Relaxed structures from a DFT study of a Si vacancy near the interface of HfO2 on Si(001)

They can include metastable forms and reference structures, such as a clean host or a free molecule. Learned potentials proposed many of the starting structures, and made any amorphous part.

A periodic cell (H4Hf39O90Si103, charge -4), relaxed in r2SCAN:
236
Lattice="10.8885 0 0 0 10.8885 0 -0.3885 -0.5417 31.6355" pbc="T T T"
O 1.279 9.328 0.141
O 1.164 4.145 0.249
Si 7.586 8.362 0.397
Si 0.128 10.477 0.414
Si 5.296 10.679 0.429
Si 2.377 3.074 0.565
Si 5.784 4.967 0.735
Si 10.844 5.184 0.664
Si 2.339 8.213 0.722
Si 7.377 3.165 0.753
Si 1.198 1.312 1.689
Si 9.276 9.471 1.689
Si 6.467 1.311 1.835
Si 9.26 4.02 1.915
Si 3.932 4.112 1.946
Si 6.645 6.786 1.908
Si 3.874 9.499 1.9
Si 1.088 6.741 1.998
Si 7.973 -0.02 3.099
Si 10.667 2.592 3.138
Si 2.505 0.021 3.187
Si 5.222 8.107 3.232
Si 10.56 8.144 3.204
Si 5.161 2.638 3.278
Si 2.543 5.449 3.288
Si 8.009 5.467 3.29
Si 1.131 4.012 4.538
Si 1.098 9.521 4.533
Si 6.613 9.513 4.527
Si 9.304 1.299 4.561
Si 6.579 4.051 4.575
Si 3.82 1.315 4.656
Si 3.86 6.802 4.66
Si 9.325 6.799 4.678
Si 5.233 -0.041 5.928
Si 10.639 -0.032 5.939
Si 7.959 2.673 5.918
Si 10.695 5.396 5.943
Si 2.468 8.162 5.938
Si 2.47 2.695 5.964
Si 5.215 5.415 5.963
Si 7.935 8.162 5.952
Si 1.104 1.335 7.306
Si 6.583 1.329 7.307
Si 9.301 4.046 7.294
Si 3.846 4.055 7.33
Si 1.152 6.765 7.323
Si 6.581 6.794 7.308
Si 3.854 9.504 7.296
Si 9.298 9.498 7.33
Si 2.499 -0.007 8.636
Si 7.94 5.425 8.647
Si 7.94 -0.021 8.684
Si 5.209 2.681 8.679
Si 10.649 2.699 8.67
Si 2.507 5.42 8.708
Si 5.197 8.127 8.659
Si 10.656 8.118 8.675
Si 9.295 1.352 10.048
Si 6.559 4.087 10.033
Si 9.308 6.74 10.05
Si 1.153 9.515 10.003
Si 6.549 9.495 10.037
Si 3.817 1.336 10.055
Si 1.123 4.043 10.069
Si 3.878 6.782 10.075
Si 5.177 -0.024 11.402
Si 10.706 0 11.37
Si 7.96 2.77 11.376
Si 10.672 5.402 11.45
Si 7.895 8.079 11.366
Si 2.515 8.179 11.381
Si 2.457 2.668 11.463
Si 5.176 5.384 11.472
Si 9.292 9.49 12.605
Si 6.505 1.456 12.661
Si 1.221 6.79 12.742
Si 6.589 6.716 12.823
Si 3.842 9.506 12.828
Si 1.069 1.358 12.878
Si 9.359 3.997 12.851
Si 3.727 4.076 12.882
Si 7.931 0.054 13.818
Si 10.636 8.126 13.968
Si 2.494 0.004 14.227
Si 5.174 2.729 14.172
Si 8.01 5.385 14.213
Si 5.207 8.083 14.161
Si 2.377 5.442 14.337
Si -0.064 2.862 14.352
Si 9.263 1.317 15.234
Si 6.689 9.571 15.166
Si 1.133 9.346 15.435
Si 9.64 6.596 15.46
Si 3.815 1.441 15.642
Si 6.6 4.015 15.603
Si 3.966 6.721 15.673
Si 8.23 8.271 16.383
Si 0.874 5.406 16.487
Si 10.359 10.596 16.501
Si 5.519 0.03 16.735
Si 7.705 2.262 16.732
Si 2.038 7.54 16.703
Si 2.729 3.367 17.034
Si 5.222 5.213 17.146
O 9.222 9.48 17.195
O 6.624 1.121 17.337
O 7.07 7.671 17.329
O 4.133 4.078 17.804
H 8.398 2.823 17.925
O 10.648 0.43 17.987
O 0.153 5.085 17.972
O 5.048 9.906 17.988
H 2.103 8.046 18.102
O 2.43 2.464 18.43
O 5.892 5.788 18.554
Hf 6.057 8.008 18.994
Hf 9.281 10.24 19.253
Hf 1.055 1.377 19.411
O 7.773 8.998 19.421
O 1.738 10.296 19.535
O 3.985 7.889 19.583
Hf 3.743 9.989 19.688
O 10.632 2.805 19.782
Hf 10.229 4.843 19.771
O 8.735 6.188 19.808
O 8.13 0.899 19.863
O 4.348 1.077 19.951
O 6.015 3.022 20.031
Hf 3.963 3.198 20.059
O 10.188 8.762 20.256
Hf 6.904 4.988 20.397
O 8.579 3.802 20.534
O 2.524 4.586 20.47
O 5.539 9.76 20.641
Hf 6.29 0.961 20.741
O 6.621 7.133 20.728
O 10.532 0.377 20.771
O 4.873 5.09 21.007
O 2.091 1.959 21.073
Hf 3.402 6.622 21.115
Hf 8.48 7.858 21.146
Hf 9.274 2.047 21.313
O 0.356 5.259 21.456
Hf 0.903 9.586 21.456
O 1.563 7.642 21.557
O 2.988 10.087 21.64
O 7.685 9.895 21.897
O 7.39 1.978 22.15
O 4.054 2.925 22.182
Hf 1.707 3.803 22.233
O 4.491 7.672 22.315
O 9.172 6.338 22.421
O 6.949 4.947 22.462
O 5.316 0.536 22.631
O -0.19 2.825 22.554
Hf 3.272 0.921 22.683
Hf 5.764 9.131 22.728
O 10.2 8.706 22.796
O 3.077 5.442 22.917
Hf 0.2 6.735 22.949
Hf 5.06 4.524 23.166
O 1.058 -0.286 23.281
O 7.456 7.963 23.255
O 9.238 0.781 23.441
O 2.083 2.254 23.665
Hf 8.672 9.751 23.705
O 0.897 5.037 24.029
Hf 7.869 6.008 24.003
Hf 0.251 1.481 24.072
Hf 6.866 1.495 24.059
O 6.033 3.237 24.33
O 1.68 7.726 24.32
O 6.71 10.366 24.409
O 3.35 -0.226 24.453
O 5.764 5.985 24.501
O 5.011 8.6 24.743
O 9.982 6.656 24.826
Hf 2.659 5.991 24.931
O 3.704 4.234 25.089
O 8.58 4.418 25.221
Hf 1.698 9.589 25.227
O 0.287 2.867 25.529
O 5.182 1.356 25.603
O 8.872 9.612 25.705
O 0.783 0.42 25.792
O 8.017 1.508 25.788
Hf 10.557 4.813 25.76
O 7.695 7.039 25.84
Hf 4.813 10.29 25.872
Hf 5.72 7.264 26.08
Hf 4.404 2.991 26.418
O 1.458 5.672 26.537
O 3.704 6.841 26.466
Hf 9.463 7.778 26.557
O 0.382 8.731 26.681
O 3.084 9.517 26.758
Hf 7.84 3.274 26.863
O 5.979 4.157 26.898
O 6.249 9.196 27.048
Hf 8.033 -0.155 27.325
Hf 0.512 1.829 27.352
O 2.542 2.687 27.354
O 9.821 3.39 27.355
O 9.938 5.999 27.506
O 4.537 0.317 27.944
O 9.85 0.5 27.854
O 7.143 1.682 28.055
Hf 2.42 6.689 28.123
O 6.149 6.718 28.104
O 8.955 8.899 28.209
O 1.464 0.229 28.549
O 3.729 5.265 28.644
O 7.867 4.318 28.742
Hf -0.046 9.729 28.71
O 4.772 2.931 28.786
Hf 3.145 9.947 28.803
Hf 5.897 4.875 28.899
Hf 10.15 4.639 29.026
O 1.642 8.472 28.973
O 0.569 2.982 29.087
O 4.308 8.343 29.149
O 6.95 -0.484 29.2
Hf 2.542 3.618 29.176
O 1.261 5.379 29.172
Hf 6.309 8.454 29.203
Hf 5.676 1.15 29.311
O 7.444 7.339 30.49
O 10.217 10.263 30.512
O 4.389 -0.109 30.589
O 2.771 2.434 30.76
O 5.36 4.867 30.796
H 7.179 2.278 30.887
O 9.795 5.132 30.897
H 2.605 6.995 31.196
O 6.006 8.973 31.524

A periodic cell (H4Hf39O90Si103, charge -3, net moment 1 μB), relaxed in r2SCAN:
236
Lattice="10.8885 0 0 0 10.8885 0 -0.3885 -0.5417 31.6355" pbc="T T T"
O 1.294 9.335 0.151
O 1.164 4.147 0.267
Si 7.603 8.378 0.399
Si 0.136 10.479 0.404
Si 5.321 10.701 0.429
Si 2.381 3.079 0.562
Si 5.794 4.979 0.73
Si 10.843 5.191 0.657
Si 2.355 8.218 0.717
Si 7.396 3.177 0.756
Si 1.202 1.316 1.688
Si 9.29 9.483 1.698
Si 6.485 1.329 1.852
Si 9.268 4.033 1.927
Si 3.939 4.119 1.945
Si 6.654 6.798 1.91
Si 3.889 9.51 1.896
Si 1.097 6.748 1.992
Si 7.977 -0.016 3.115
Si 10.68 2.602 3.147
Si 2.511 0.025 3.191
Si 5.236 8.124 3.24
Si 10.578 8.153 3.212
Si 5.171 2.655 3.291
Si 2.546 5.45 3.291
Si 8.013 5.476 3.302
Si 1.14 4.019 4.546
Si 1.11 9.527 4.538
Si 6.622 9.521 4.542
Si 9.311 1.308 4.561
Si 6.585 4.064 4.586
Si 3.826 1.324 4.655
Si 3.868 6.811 4.652
Si 9.335 6.809 4.679
Si 5.24 -0.034 5.934
Si 10.649 -0.028 5.94
Si 7.962 2.686 5.923
Si 10.702 5.402 5.948
Si 2.474 8.171 5.941
Si 2.476 2.703 5.97
Si 5.222 5.422 5.967
Si 7.941 8.17 5.96
Si 1.109 1.343 7.31
Si 6.587 1.337 7.312
Si 3.85 4.064 7.336
Si 9.306 4.055 7.3
Si 1.156 6.773 7.327
Si 6.585 6.8 7.313
Si 3.859 9.512 7.3
Si 9.304 9.507 7.336
Si 2.499 -0.003 8.643
Si 7.943 -0.016 8.691
Si 5.214 2.692 8.686
Si 10.654 2.707 8.676
Si 2.508 5.425 8.716
Si 7.942 5.429 8.655
Si 5.202 8.137 8.665
Si 10.663 8.127 8.681
Si 6.564 4.092 10.039
Si 1.156 9.521 10.01
Si 6.553 9.499 10.042
Si 3.821 1.342 10.056
Si 9.3 1.359 10.051
Si 1.128 4.046 10.074
Si 9.314 6.745 10.052
Si 3.882 6.79 10.077
Si 5.179 -0.021 11.407
Si 10.71 0.007 11.378
Si 7.964 2.775 11.383
Si 7.898 8.084 11.373
Si 2.516 8.185 11.389
Si 2.461 2.672 11.47
Si 5.181 5.39 11.474
Si 10.674 5.405 11.456
Si 9.294 9.496 12.61
Si 6.508 1.46 12.663
Si 1.22 6.795 12.746
Si 6.589 6.722 12.828
Si 3.842 9.512 12.834
Si 1.069 1.366 12.887
Si 9.36 4.003 12.859
Si 3.733 4.084 12.882
Si 7.931 0.058 13.825
Si 10.633 8.127 13.974
Si 2.491 0.005 14.236
Si 5.176 2.736 14.174
Si 8.008 5.389 14.218
Si 5.206 8.089 14.164
Si 2.383 5.444 14.335
Si -0.064 2.87 14.361
Si 9.267 1.317 15.239
Si 6.686 9.576 15.17
Si 1.134 9.338 15.441
Si 9.637 6.596 15.466
Si 3.811 1.452 15.639
Si 6.603 4.015 15.606
Si 3.969 6.722 15.672
Si 8.224 8.271 16.389
Si 0.881 5.382 16.494
Si 10.36 10.592 16.506
Si 5.512 0.036 16.74
Si 7.709 2.261 16.74
Si 2.039 7.527 16.708
Si 2.725 3.37 17.038
Si 5.221 5.213 17.146
O 9.218 9.479 17.192
O 6.623 1.124 17.335
O 7.057 7.673 17.325
O 4.125 4.083 17.794
H 8.399 2.824 17.932
O 10.645 0.428 17.986
O 0.149 5.072 17.969
O 5.037 9.91 17.984
H 2.096 8.034 18.107
O 2.424 2.462 18.423
O 5.888 5.786 18.552
Hf 6.051 8.005 19.001
Hf 9.279 10.236 19.255
Hf 1.052 1.374 19.414
O 7.771 8.993 19.417
O 1.732 10.29 19.53
O 3.98 7.883 19.577
Hf 3.736 9.983 19.688
O 10.627 2.799 19.782
Hf 10.222 4.836 19.772
O 8.73 6.183 19.8
O 8.127 0.895 19.859
O 4.344 1.07 19.949
O 6.013 3.017 20.022
Hf 3.962 3.191 20.065
O 10.187 8.754 20.25
Hf 6.901 4.981 20.396
O 8.575 3.796 20.535
O 2.52 4.578 20.469
O 5.536 9.75 20.633
Hf 6.287 0.951 20.736
O 6.618 7.127 20.728
O 10.528 0.371 20.77
O 4.868 5.081 21.003
O 2.091 1.953 21.072
Hf 3.396 6.614 21.11
Hf 8.479 7.851 21.141
Hf 9.269 2.041 21.314
O 0.351 5.252 21.453
Hf 0.898 9.577 21.453
O 1.558 7.634 21.555
O 2.982 10.081 21.637
O 7.679 9.893 21.892
O 7.38 1.974 22.143
O 4.057 2.913 22.181
Hf 1.699 3.796 22.231
O 4.484 7.665 22.309
O 9.165 6.329 22.414
O 6.943 4.941 22.459
O 5.313 0.523 22.627
O -0.194 2.818 22.553
Hf 3.27 0.913 22.681
Hf 5.76 9.121 22.721
O 10.19 8.697 22.785
O 3.073 5.434 22.912
Hf 0.192 6.728 22.944
Hf 5.057 4.514 23.164
O 1.049 -0.301 23.284
O 7.453 7.958 23.251
O 9.231 0.777 23.432
O 2.078 2.243 23.661
Hf 8.668 9.745 23.698
Hf 6.859 1.488 24.05
O 0.892 5.029 24.022
Hf 7.862 6.004 23.995
Hf 0.247 1.47 24.068
O 6.039 3.236 24.335
O 1.671 7.718 24.319
O 6.706 10.359 24.412
O 3.343 -0.238 24.451
O 5.754 5.98 24.495
O 5.005 8.591 24.737
O 9.975 6.648 24.82
Hf 2.654 5.982 24.919
O 3.697 4.222 25.079
O 8.573 4.412 25.209
Hf 1.696 9.581 25.222
O 0.28 2.856 25.526
O 5.173 1.351 25.587
Hf 10.546 4.8 25.748
O 8.88 9.606 25.698
O 0.778 0.408 25.792
O 8.014 1.502 25.779
O 7.686 7.03 25.837
Hf 4.817 10.284 25.859
Hf 5.709 7.255 26.073
Hf 4.393 2.982 26.408
O 1.446 5.652 26.524
O 3.692 6.828 26.464
Hf 9.453 7.768 26.549
O 0.382 8.714 26.694
Hf 7.826 3.274 26.844
O 3.089 9.502 26.757
O 5.962 4.157 26.892
O 6.254 9.195 27.039
Hf 8.031 -0.152 27.308
Hf 0.504 1.82 27.348
O 2.532 2.682 27.35
O 9.805 3.377 27.347
O 9.93 5.987 27.497
O 4.531 0.323 27.93
O 9.848 0.487 27.851
O 7.137 1.688 28.041
Hf 2.378 6.667 28.099
O 6.14 6.718 28.101
O 8.941 8.886 28.204
O 1.461 0.218 28.548
O 7.854 4.32 28.733
O 3.706 5.272 28.653
Hf -0.046 9.716 28.694
O 4.758 2.936 28.784
Hf 3.149 9.934 28.784
Hf 5.881 4.875 28.885
Hf 10.123 4.625 29.014
O 1.658 8.458 28.973
O 0.554 2.972 29.086
O 6.955 -0.471 29.19
Hf 2.527 3.614 29.167
O 1.236 5.366 29.166
O 4.364 8.399 29.198
Hf 6.351 8.46 29.182
Hf 5.668 1.152 29.29
O 7.464 7.351 30.5
O 10.217 10.246 30.506
O 4.414 -0.063 30.615
O 2.768 2.441 30.761
O 5.367 4.866 30.794
H 7.198 2.294 30.899
O 9.785 5.123 30.896
H 2.623 6.995 31.198
O 6.044 9.004 31.561

A periodic cell (H4Hf39O90Si103, charge -2), relaxed in r2SCAN:
236
Lattice="10.8885 0 0 0 10.8885 0 -0.3885 -0.5417 31.6355" pbc="T T T"
O 1.315 9.347 0.153
O 1.166 4.149 0.281
Si 7.623 8.397 0.396
Si 0.146 10.481 0.389
Si 5.357 10.732 0.436
Si 2.385 3.082 0.554
Si 10.845 5.198 0.644
Si 7.419 3.186 0.75
Si 5.809 4.986 0.715
Si 2.379 8.226 0.702
Si 1.209 1.319 1.683
Si 9.31 9.491 1.704
Si 6.512 1.351 1.871
Si 9.277 4.043 1.932
Si 3.952 4.123 1.936
Si 6.667 6.807 1.902
Si 3.91 9.521 1.885
Si 1.112 6.756 1.976
Si 7.991 -0.01 3.133
Si 2.523 0.025 3.191
Si 10.696 2.613 3.156
Si 5.254 8.137 3.243
Si 10.604 8.161 3.219
Si 5.188 2.675 3.305
Si 2.555 5.453 3.289
Si 8.019 5.481 3.311
Si 1.129 9.534 4.546
Si 9.325 1.317 4.568
Si 1.154 4.027 4.553
Si 6.596 4.077 4.602
Si 3.879 6.82 4.645
Si 6.635 9.527 4.553
Si 3.838 1.332 4.651
Si 9.349 6.816 4.676
Si 5.253 -0.029 5.949
Si 7.968 2.699 5.941
Si 10.668 -0.025 5.954
Si 2.486 2.711 5.983
Si 5.233 5.43 5.985
Si 10.714 5.407 5.963
Si 2.485 8.178 5.955
Si 7.954 8.178 5.976
Si 6.596 1.345 7.329
Si 1.121 1.351 7.325
Si 9.317 4.064 7.317
Si 1.165 6.781 7.343
Si 6.596 6.809 7.329
Si 3.869 9.519 7.316
Si 3.859 4.071 7.351
Si 9.317 9.514 7.351
Si 2.506 0.001 8.664
Si 7.951 -0.013 8.713
Si 5.225 2.7 8.707
Si 10.666 2.713 8.696
Si 2.514 5.429 8.738
Si 7.95 5.434 8.676
Si 5.213 8.147 8.687
Si 10.674 8.136 8.704
Si 1.165 9.527 10.03
Si 3.829 1.347 10.072
Si 9.309 1.364 10.068
Si 1.136 4.05 10.094
Si 6.574 4.098 10.058
Si 3.89 6.796 10.093
Si 9.322 6.751 10.069
Si 6.562 9.505 10.062
Si 5.185 -0.017 11.425
Si 10.717 0.014 11.399
Si 7.973 2.78 11.402
Si 7.905 8.088 11.393
Si 2.522 8.189 11.407
Si 2.469 2.676 11.489
Si 5.189 5.396 11.489
Si 10.681 5.408 11.474
Si 9.302 9.501 12.627
Si 6.514 1.466 12.677
Si 6.593 6.726 12.844
Si 1.225 6.798 12.761
Si 3.846 9.517 12.85
Si 1.075 1.372 12.907
Si 9.366 4.009 12.876
Si 3.743 4.09 12.892
Si 7.935 0.062 13.836
Si 10.636 8.127 13.987
Si 5.181 2.74 14.184
Si 8.009 5.392 14.231
Si 5.208 8.094 14.176
Si 2.493 0.005 14.251
Si 2.392 5.446 14.341
Si -0.059 2.876 14.378
Si 9.269 1.321 15.249
Si 6.687 9.581 15.178
Si 9.64 6.593 15.477
Si 1.137 9.334 15.453
Si 3.811 1.459 15.644
Si 6.606 4.016 15.616
Si 3.971 6.725 15.677
Si 8.221 8.269 16.396
Si 0.89 5.362 16.503
Si 10.359 10.589 16.51
Si 5.51 0.04 16.746
Si 2.038 7.516 16.716
Si 7.71 2.262 16.752
Si 2.718 3.373 17.039
Si 5.218 5.215 17.146
O 9.217 9.477 17.19
O 6.621 1.126 17.341
O 7.046 7.67 17.319
O 4.115 4.088 17.786
H 8.401 2.825 17.942
O 10.639 0.428 17.986
O 0.142 5.06 17.967
O 5.027 9.91 17.979
H 2.087 8.015 18.115
O 2.414 2.462 18.416
O 5.882 5.786 18.551
Hf 6.044 8.003 19.002
Hf 9.274 10.233 19.254
Hf 1.046 1.37 19.413
O 7.766 8.989 19.41
O 1.723 10.284 19.523
O 3.972 7.878 19.569
Hf 3.725 9.978 19.683
O 10.62 2.793 19.781
Hf 10.211 4.83 19.769
O 8.72 6.178 19.79
O 8.122 0.892 19.852
O 4.334 1.064 19.944
O 6.006 3.013 20.008
Hf 3.957 3.186 20.063
O 10.183 8.747 20.239
Hf 6.893 4.976 20.389
O 8.567 3.792 20.531
O 2.512 4.571 20.463
O 5.529 9.742 20.622
Hf 6.28 0.946 20.725
O 6.611 7.125 20.728
O 10.523 0.365 20.768
O 4.86 5.073 20.997
O 2.087 1.948 21.067
Hf 3.387 6.605 21.1
Hf 8.476 7.845 21.132
Hf 9.26 2.036 21.309
O 0.342 5.244 21.446
Hf 0.889 9.567 21.445
O 1.55 7.625 21.548
O 2.971 10.077 21.632
O 7.67 9.888 21.883
O 7.368 1.973 22.131
O 4.059 2.901 22.177
Hf 1.688 3.788 22.224
O 4.473 7.658 22.298
O 9.154 6.319 22.403
O -0.201 2.811 22.549
O 6.934 4.935 22.451
O 5.309 0.512 22.619
Hf 3.267 0.908 22.671
Hf 5.752 9.109 22.707
O 10.176 8.686 22.771
O 3.066 5.424 22.902
Hf 0.18 6.72 22.934
Hf 5.051 4.504 23.156
O 7.445 7.954 23.247
O 1.032 -0.322 23.286
O 9.218 0.774 23.421
O 2.07 2.231 23.653
Hf 8.66 9.74 23.686
Hf 6.851 1.484 24.033
O 0.882 5.02 24.01
Hf 7.849 6 23.982
Hf 0.238 1.458 24.059
O 6.049 3.238 24.334
O 1.658 7.707 24.314
O 3.331 -0.249 24.443
O 6.695 10.354 24.413
O 5.737 5.975 24.485
O 4.994 8.581 24.723
O 9.962 6.641 24.81
Hf 2.644 5.97 24.902
O 3.686 4.208 25.065
O 8.562 4.406 25.192
Hf 1.688 9.573 25.204
O 0.267 2.843 25.517
O 5.158 1.35 25.562
Hf 10.531 4.787 25.73
O 8.881 9.598 25.686
O 0.771 0.396 25.788
O 8.008 1.497 25.766
O 7.67 7.017 25.834
Hf 4.822 10.28 25.834
Hf 5.692 7.246 26.06
Hf 4.377 2.971 26.396
O 1.43 5.627 26.505
O 3.675 6.813 26.458
Hf 9.437 7.758 26.535
O 0.375 8.698 26.7
O 3.093 9.48 26.742
Hf 7.805 3.274 26.819
O 5.938 4.159 26.881
O 6.253 9.195 27.024
Hf 8.023 -0.145 27.284
Hf 0.49 1.811 27.337
O 2.514 2.677 27.34
O 9.783 3.364 27.335
O 9.92 5.975 27.484
O 9.841 0.472 27.844
O 4.519 0.33 27.908
O 7.127 1.697 28.02
Hf 2.33 6.642 28.07
O 6.117 6.721 28.094
O 8.922 8.872 28.196
O 1.452 0.204 28.541
O 7.835 4.326 28.718
O 3.677 5.277 28.657
Hf -0.053 9.701 28.67
Hf 3.144 9.917 28.74
O 4.739 2.941 28.776
Hf 5.86 4.877 28.864
Hf 10.092 4.61 28.996
O 1.668 8.439 28.962
O 0.533 2.961 29.08
O 6.96 -0.456 29.171
Hf 2.507 3.609 29.152
O 1.206 5.352 29.158
Hf 6.391 8.47 29.153
Hf 5.654 1.154 29.264
O 4.419 8.472 29.252
O 7.483 7.37 30.505
O 10.214 10.228 30.497
O 4.461 0.003 30.652
O 2.761 2.445 30.755
O 5.37 4.869 30.787
H 7.236 2.294 30.905
O 9.771 5.113 30.892
H 2.647 6.998 31.189
O 6.088 9.042 31.603

A periodic cell (H4Hf39O90Si103, charge +1, net moment 1 μB), relaxed in r2SCAN:
236
Lattice="10.8885 0 0 0 10.8885 0 -0.3885 -0.5417 31.6355" pbc="T T T"
O 1.264 9.266 0.162
O 1.161 4.084 0.273
Si 7.598 8.321 0.387
Si 0.135 10.436 0.415
Si 5.319 10.655 0.427
Si 2.391 3.028 0.541
Si 7.394 3.126 0.744
Si 5.782 4.927 0.734
Si 10.854 5.139 0.663
Si 2.344 8.156 0.699
Si 1.215 1.26 1.687
Si 9.284 9.425 1.691
Si 6.491 1.275 1.847
Si 9.267 3.97 1.915
Si 6.654 6.739 1.909
Si 3.884 9.441 1.881
Si 3.933 4.053 1.952
Si 1.108 6.683 1.999
Si 10.68 2.538 3.145
Si 7.962 10.798 3.121
Si 2.509 -0.051 3.19
Si 5.23 8.058 3.24
Si 10.576 8.088 3.21
Si 5.168 2.588 3.296
Si 2.537 5.371 3.309
Si 8.006 5.4 3.302
Si 9.307 1.235 4.549
Si 6.613 9.443 4.546
Si 1.108 9.452 4.533
Si 3.827 1.242 4.647
Si 1.127 3.938 4.556
Si 6.58 3.99 4.587
Si 3.865 6.736 4.649
Si 9.331 6.734 4.666
Si 7.948 2.609 5.923
Si 2.46 8.093 5.943
Si 5.233 10.764 5.944
Si 10.643 10.775 5.937
Si 2.463 2.609 5.973
Si 5.215 5.333 5.975
Si 10.686 5.32 5.955
Si 7.928 8.084 5.964
Si 1.102 1.244 7.318
Si 6.583 1.248 7.309
Si 3.834 3.969 7.332
Si 9.285 3.974 7.304
Si 1.144 6.687 7.325
Si 6.573 6.711 7.319
Si 3.85 9.419 7.306
Si 9.297 9.42 7.329
Si 2.483 -0.116 8.661
Si 7.928 -0.119 8.689
Si 5.196 2.588 8.678
Si 10.645 2.623 8.666
Si 2.49 5.33 8.712
Si 7.912 5.331 8.674
Si 5.186 8.038 8.675
Si 10.646 8.033 8.68
Si 9.297 1.265 10.021
Si 6.513 3.99 10.04
Si 9.29 6.66 10.048
Si 1.159 9.378 10.022
Si 6.54 9.395 10.04
Si 3.82 1.232 10.052
Si 1.109 3.958 10.066
Si 3.867 6.673 10.08
Si 10.696 -0.109 11.328
Si 7.916 2.644 11.339
Si 5.158 -0.151 11.411
Si 2.47 2.595 11.438
Si 10.658 5.326 11.442
Si 2.505 8.024 11.427
Si 7.867 7.979 11.381
Si 5.129 5.272 11.502
Si 6.484 1.343 12.645
Si 9.279 9.418 12.568
Si 1.136 1.212 12.792
Si 9.26 3.958 12.769
Si 6.54 6.61 12.832
Si 1.179 6.654 12.815
Si 3.845 9.352 12.844
Si 3.671 3.965 12.939
Si 7.912 -0.056 13.796
Si 10.63 8.1 13.937
Si 10.622 2.581 14.065
Si 2.502 -0.132 14.202
Si 5.185 2.628 14.156
Si 7.926 5.261 14.218
Si 5.167 7.919 14.221
Si 2.276 5.278 14.476
Si 6.75 9.375 15.131
Si 9.204 1.193 15.273
Si 9.514 6.604 15.343
Si 1.106 9.322 15.427
Si 4.029 1.107 15.538
Si 6.545 3.886 15.636
Si 3.872 6.546 15.754
Si 8.236 8.188 16.433
Si 0.52 5.754 16.476
Si 10.345 10.527 16.541
Si 5.658 -0.192 16.672
Si 2.011 7.592 16.724
Si 7.685 2.166 16.769
Si 5.093 4.957 17.212
O 9.235 9.375 17.212
O 6.661 0.962 17.335
O 7.121 7.48 17.356
Si 3.34 2.216 17.472
O 1.749 2.392 17.656
O 4.109 3.682 17.858
O 0.111 5.134 17.928
O 5.059 9.727 17.878
O 10.581 0.382 17.999
H 8.379 2.727 17.955
H 2.02 8.024 18.143
O 5.763 5.607 18.567
O 3.665 1.31 18.873
Hf 6.039 7.964 18.925
Hf 1.134 1.398 19.304
Hf 9.291 10.222 19.285
O 7.694 9.03 19.407
O 3.973 7.951 19.549
Hf 3.676 9.995 19.533
O 1.661 10.241 19.463
O -0.157 2.843 19.816
Hf 10.231 4.847 19.785
O 8.693 6.167 19.849
O 8.232 0.927 19.897
O 5.935 2.797 20.141
Hf 3.96 3.309 20.287
O 10.117 8.767 20.35
Hf 6.935 4.978 20.447
O 8.59 3.768 20.494
O 2.562 4.74 20.475
O 5.421 10.127 20.494
O 10.611 0.415 20.739
O 6.559 7.107 20.66
Hf 6.489 0.942 20.868
O 2.242 2.123 20.932
O 4.915 5.078 21.075
Hf 3.407 6.708 21.149
Hf 8.381 7.87 21.16
Hf 9.395 2.061 21.347
O 0.344 5.324 21.448
Hf 0.92 9.663 21.461
O 3.005 10.277 21.492
O 1.608 7.716 21.558
O 7.575 10.002 21.907
O 7.52 1.999 22.265
O 4.064 2.971 22.298
Hf 1.694 3.909 22.284
O 4.509 7.83 22.278
O 9.184 6.444 22.429
O 7 4.969 22.483
O -0.153 2.908 22.583
O 5.305 0.616 22.67
Hf 3.243 0.924 22.797
O 3.112 5.543 22.929
O 10.281 8.82 22.887
Hf 5.722 9.257 22.862
Hf 0.212 6.829 22.964
O 1.212 -0.161 23.239
Hf 5.086 4.596 23.243
O 7.446 8.036 23.207
O 9.393 0.742 23.369
O 2.075 2.343 23.647
Hf 8.685 9.8 23.724
O 0.921 5.104 24.018
Hf 7.913 6.066 24.031
Hf 0.279 1.527 24.11
Hf 6.842 1.573 24.141
O 1.704 7.788 24.323
O 6.047 3.322 24.424
O 3.418 -0.235 24.473
O 5.812 6.062 24.502
O 6.722 10.437 24.475
O 10.008 6.705 24.828
O 5.05 8.646 24.78
Hf 2.672 6.062 24.962
O 3.729 4.313 25.089
O 8.605 4.481 25.237
Hf 1.726 9.615 25.278
O 5.169 1.408 25.64
O 0.33 2.922 25.55
O 8.917 9.67 25.703
O 0.822 0.459 25.794
O 8.077 1.576 25.765
Hf -0.304 4.858 25.775
O 7.727 7.123 25.826
Hf 4.846 10.337 25.955
Hf 5.754 7.298 26.122
Hf 4.439 3.078 26.438
O 3.728 6.901 26.481
O 1.475 5.73 26.552
Hf 9.496 7.821 26.573
O 0.417 8.772 26.706
O 3.103 9.557 26.79
Hf 7.873 3.332 26.885
O 6.017 4.239 26.924
O 6.276 9.223 27.076
Hf 8.081 -0.117 27.339
Hf 0.55 1.877 27.376
O 2.579 2.741 27.362
O 9.854 3.441 27.366
O 9.955 6.043 27.513
O 9.885 0.548 27.866
O 4.566 0.329 27.977
O 7.158 1.708 28.028
O 6.192 6.756 28.117
Hf 2.455 6.732 28.152
O 8.981 8.948 28.209
O 1.493 0.27 28.566
O 3.767 5.299 28.64
Hf -0.014 9.769 28.718
O 4.813 2.964 28.783
O 7.895 4.34 28.77
Hf 3.164 9.98 28.85
Hf 5.936 4.917 28.924
Hf 10.187 4.68 29.035
O 1.67 8.514 29.008
O 0.607 3.026 29.099
O 6.984 -0.448 29.219
Hf 2.585 3.655 29.185
O 1.296 5.418 29.192
O 4.335 8.368 29.164
Hf 6.335 8.488 29.212
Hf 5.716 1.183 29.313
O 7.443 7.305 30.485
O 10.234 10.26 30.529
O 4.416 -0.098 30.618
O 2.801 2.426 30.753
O 5.329 4.84 30.813
H 7.207 2.247 30.889
O 9.808 5.126 30.92
H 2.61 6.939 31.176
O 6.04 8.958 31.554
